Relaxed structures from a DFT study of Mn on Ta's site in Ta (Im-3m)

They can include metastable forms and reference structures, such as a clean host or a free molecule. Learned potentials proposed many of the starting structures, and made any amorphous part.

A periodic cell (MnTa215, net moment 1.6 μB), relaxed in r2SCAN:
216
Lattice="-9.9163 9.9163 9.9163 9.9163 -9.9163 9.9163 9.9163 9.9163 -9.9163" pbc="T T T"
Ta 8.272 8.272 -8.272
Ta 6.615 6.615 -6.615
Ta 9.916 6.619 -6.619
Ta 6.619 9.916 -6.619
Ta 4.958 4.958 -4.958
Ta 8.265 4.96 -4.96
Ta 11.568 4.96 -4.96
Ta 4.96 8.265 -4.96
Ta 8.267 8.267 -4.967
Ta 4.96 11.568 -4.96
Ta 3.302 3.302 -3.302
Ta 6.608 3.305 -3.305
Ta 9.916 3.307 -3.307
Ta 13.225 3.305 -3.305
Ta 3.305 6.608 -3.305
Ta 6.612 6.612 -3.308
Ta 9.916 6.613 -3.308
Ta 3.307 9.916 -3.307
Ta 6.613 9.916 -3.308
Ta 3.305 13.225 -3.305
Ta 8.263 1.653 -1.653
Ta 11.57 1.653 -1.653
Ta 4.956 4.956 -1.652
Ta 8.263 4.958 -1.653
Ta 11.57 4.958 -1.653
Ta 1.653 8.263 -1.653
Ta 4.958 8.263 -1.653
Ta 8.263 8.263 -1.653
Ta 1.653 11.57 -1.653
Ta 4.958 11.57 -1.653
Ta 1.645 1.645 -1.645
Ta 4.949 1.649 -1.649
Ta 14.884 1.649 -1.649
Ta 1.649 4.949 -1.649
Ta 1.649 14.884 -1.649
Mn 0 0 0
Ta 3.297 0 0
Ta 6.618 0 0
Ta 9.916 0 0
Ta 13.215 0 0
Ta 16.536 0 0
Ta 0 3.297 0
Ta 3.298 3.298 0
Ta 6.608 3.304 0
Ta 9.916 3.306 0
Ta 13.225 3.304 0
Ta 0 6.618 0
Ta 3.304 6.608 0
Ta 6.61 6.61 0
Ta 9.916 6.61 0
Ta 0 9.916 0
Ta 3.306 9.916 0
Ta 6.61 9.916 0
Ta 0 13.215 0
Ta 3.304 13.225 0
Ta 0 16.536 0
Ta 1.645 -1.645 1.645
Ta 4.949 -1.649 1.649
Ta 14.884 -1.649 1.649
Ta -1.645 1.645 1.645
Ta 1.645 1.645 1.645
Ta 4.949 1.649 1.649
Ta 14.884 1.649 1.649
Ta -1.649 4.949 1.649
Ta 1.649 4.949 1.649
Ta -1.649 14.884 1.649
Ta 1.649 14.884 1.649
Ta 8.263 -1.653 1.653
Ta 11.57 -1.653 1.653
Ta 8.263 1.653 1.653
Ta 11.57 1.653 1.653
Ta 4.956 4.956 1.652
Ta 8.263 4.958 1.653
Ta 11.57 4.958 1.653
Ta -1.653 8.263 1.653
Ta 1.653 8.263 1.653
Ta 4.958 8.263 1.653
Ta 8.263 8.263 1.653
Ta -1.653 11.57 1.653
Ta 1.653 11.57 1.653
Ta 4.958 11.57 1.653
Ta 3.302 -3.302 3.302
Ta 6.608 -3.305 3.305
Ta 9.916 -3.307 3.307
Ta 13.225 -3.305 3.305
Ta 0 0 3.297
Ta 3.298 0 3.298
Ta 6.608 0 3.304
Ta 9.916 0 3.306
Ta 13.225 0 3.304
Ta -3.302 3.302 3.302
Ta 0 3.298 3.298
Ta 3.302 3.302 3.302
Ta 6.608 3.305 3.305
Ta 9.916 3.307 3.307
Ta 13.225 3.305 3.305
Ta -3.305 6.608 3.305
Ta 0 6.608 3.304
Ta 3.305 6.608 3.305
Ta 6.612 6.612 3.308
Ta 9.916 6.613 3.308
Ta -3.307 9.916 3.307
Ta 0 9.916 3.306
Ta 3.307 9.916 3.307
Ta 6.613 9.916 3.308
Ta -3.305 13.225 3.305
Ta 0 13.225 3.304
Ta 3.305 13.225 3.305
Ta 1.649 -1.649 4.949
Ta -1.649 1.649 4.949
Ta 1.649 1.649 4.949
Ta 4.958 -4.958 4.958
Ta 8.265 -4.96 4.96
Ta 11.568 -4.96 4.96
Ta 4.956 -1.652 4.956
Ta 8.263 -1.653 4.958
Ta 11.57 -1.653 4.958
Ta 4.956 1.652 4.956
Ta 8.263 1.653 4.958
Ta 11.57 1.653 4.958
Ta -4.958 4.958 4.958
Ta -1.652 4.956 4.956
Ta 1.652 4.956 4.956
Ta 4.958 4.958 4.958
Ta 8.265 4.96 4.96
Ta 11.568 4.96 4.96
Ta -4.96 8.265 4.96
Ta -1.653 8.263 4.958
Ta 1.653 8.263 4.958
Ta 4.96 8.265 4.96
Ta 8.267 8.267 4.967
Ta -4.96 11.568 4.96
Ta -1.653 11.57 4.958
Ta 1.653 11.57 4.958
Ta 4.96 11.568 4.96
Ta 6.615 -6.615 6.615
Ta 9.916 -6.619 6.619
Ta 3.305 -3.305 6.608
Ta 6.612 -3.308 6.612
Ta 9.916 -3.308 6.613
Ta 0 0 6.618
Ta 3.304 0 6.608
Ta 6.61 0 6.61
Ta 9.916 0 6.61
Ta -3.305 3.305 6.608
Ta 0 3.304 6.608
Ta 3.305 3.305 6.608
Ta 6.612 3.308 6.612
Ta 9.916 3.308 6.613
Ta -6.615 6.615 6.615
Ta -3.308 6.612 6.612
Ta 0 6.61 6.61
Ta 3.308 6.612 6.612
Ta 6.615 6.615 6.615
Ta 9.916 6.619 6.619
Ta -6.619 9.916 6.619
Ta -3.308 9.916 6.613
Ta 0 9.916 6.61
Ta 3.308 9.916 6.613
Ta 6.619 9.916 6.619
Ta 8.272 -8.272 8.272
Ta 4.96 -4.96 8.265
Ta 8.267 -4.967 8.267
Ta 1.653 -1.653 8.263
Ta 4.958 -1.653 8.263
Ta 8.263 -1.653 8.263
Ta -1.653 1.653 8.263
Ta 1.653 1.653 8.263
Ta 4.958 1.653 8.263
Ta 8.263 1.653 8.263
Ta -4.96 4.96 8.265
Ta -1.653 4.958 8.263
Ta 1.653 4.958 8.263
Ta 4.96 4.96 8.265
Ta 8.267 4.967 8.267
Ta -8.272 8.272 8.272
Ta -4.967 8.267 8.267
Ta -1.653 8.263 8.263
Ta 1.653 8.263 8.263
Ta 4.967 8.267 8.267
Ta 8.272 8.272 8.272
Ta 6.619 -6.619 9.916
Ta 3.307 -3.307 9.916
Ta 6.613 -3.308 9.916
Ta 0 0 9.916
Ta 3.306 0 9.916
Ta 6.61 0 9.916
Ta -3.307 3.307 9.916
Ta 0 3.306 9.916
Ta 3.307 3.307 9.916
Ta 6.613 3.308 9.916
Ta -6.619 6.619 9.916
Ta -3.308 6.613 9.916
Ta 0 6.61 9.916
Ta 3.308 6.613 9.916
Ta 6.619 6.619 9.916
Ta 4.96 -4.96 11.568
Ta 1.653 -1.653 11.57
Ta 4.958 -1.653 11.57
Ta -1.653 1.653 11.57
Ta 1.653 1.653 11.57
Ta 4.958 1.653 11.57
Ta -4.96 4.96 11.568
Ta -1.653 4.958 11.57
Ta 1.653 4.958 11.57
Ta 4.96 4.96 11.568
Ta 3.305 -3.305 13.225
Ta 0 0 13.215
Ta 3.304 0 13.225
Ta -3.305 3.305 13.225
Ta 0 3.304 13.225
Ta 3.305 3.305 13.225
Ta 1.649 -1.649 14.884
Ta -1.649 1.649 14.884
Ta 1.649 1.649 14.884
Ta 0 0 16.536
